Relaxed point defects in ThY2Ni2 (C2/m)

Each is one defect in a periodic cell, named by the atoms that it adds and removes. Nearby atoms may have rearranged, and its site needn't be the most stable one. Unless it was free, the lattice is the bulk crystal's, which may come from another functional.

One interstitial H atom (HNi8Th4Y8, net moment 1.8 μB), relaxed in r2SCAN with the lattice free:
21
Lattice="6.8408 -1.8191 -0.2326 -0.0006 7.2744 0.0044 3.9621 1.8237 9.3183" pbc="T T T"
Th 1.753 0.002 -0.026
Ni 6.78 -0.033 1.132
Ni 6.789 3.661 1.124
Ni 2.686 1.846 1.829
Ni 2.679 5.427 1.822
Y 4.507 3.646 2.949
Y 4.461 -0.011 2.983
Y 7.739 1.812 3.169
Y 7.808 5.457 3.236
H 2.95 7.271 4.588
Y 3.029 1.799 5.87
Y 3.025 5.474 5.89
Y 6.266 3.629 6.122
Y 6.325 7.278 6.156
Ni 8.107 1.836 7.245
Ni 8.084 5.431 7.261
Ni 3.998 3.622 7.971
Ni 4.004 7.288 7.98
Th 9.023 3.635 9.146
Th 9.012 7.271 9.119
Th 5.703 5.453 9.256
